Relaxed point defects in TiZrZnN (Cmcm)

Each is one defect in a periodic cell, named by the atoms that it adds and removes. Nearby atoms may have rearranged, and its site needn't be the most stable one. Unless it was free, the lattice is the bulk crystal's, which may come from another functional.

One Zn vacancy (N12Ti12Zn11Zr12), relaxed in r2SCAN:
47
Lattice="9.3166 0 0 3.1055 0 8.8788 -1.5528 -8.3257 -4.4394" pbc="T T T"
Ti 1.542 -6.458 -3.349
Ti 4.669 -6.458 -3.31
Ti 7.764 -6.445 -3.33
Zn -0.001 -7.745 -1.072
Zn 3.081 -7.726 -1.112
Zn 6.24 -7.712 -1.113
Zr -0.006 -4.893 -1.115
Zr 3.104 -4.886 -1.11
Zr 6.219 -4.874 -1.108
N 1.558 -3.237 -1.098
N 4.648 -3.229 -1.108
N 7.767 -3.161 -1.127
Ti 1.525 -6.523 1.11
Ti 4.658 -6.514 1.11
Ti 7.792 -6.523 1.11
N 3.097 -5.148 1.105
N 6.22 -5.148 1.115
N 9.317 -5.115 1.11
Zr 1.551 -3.47 1.117
Zr 4.658 -3.476 1.11
Zr 7.766 -3.47 1.103
Zn 1.562 -0.586 1.115
Zn 4.658 -0.6 1.11
Zn 7.755 -0.586 1.104
Ti 3.146 -1.846 3.238
Ti 9.277 -1.848 3.236
Zn 3.077 -7.712 3.333
Zn 6.235 -7.726 3.332
Zn 9.317 -7.745 3.292
Zr 3.098 -4.874 3.327
Zr 6.213 -4.886 3.33
Zr 9.323 -4.893 3.335
N 1.55 -3.161 3.347
N 4.668 -3.229 3.328
N 7.758 -3.237 3.317
Ti 6.212 -1.846 3.27
N 3.093 -5.051 5.545
N 6.211 -5.096 5.549
Zr 7.77 -3.425 5.546
Zr 10.869 -3.371 5.549
Zn 7.724 -0.635 5.545
N 9.329 -5.051 5.553
Zr 4.652 -3.425 5.552
Zn 4.699 -0.635 5.554
Ti 6.21 -1.846 7.828
Ti 3.145 -1.848 7.862
Ti 9.276 -1.846 7.86
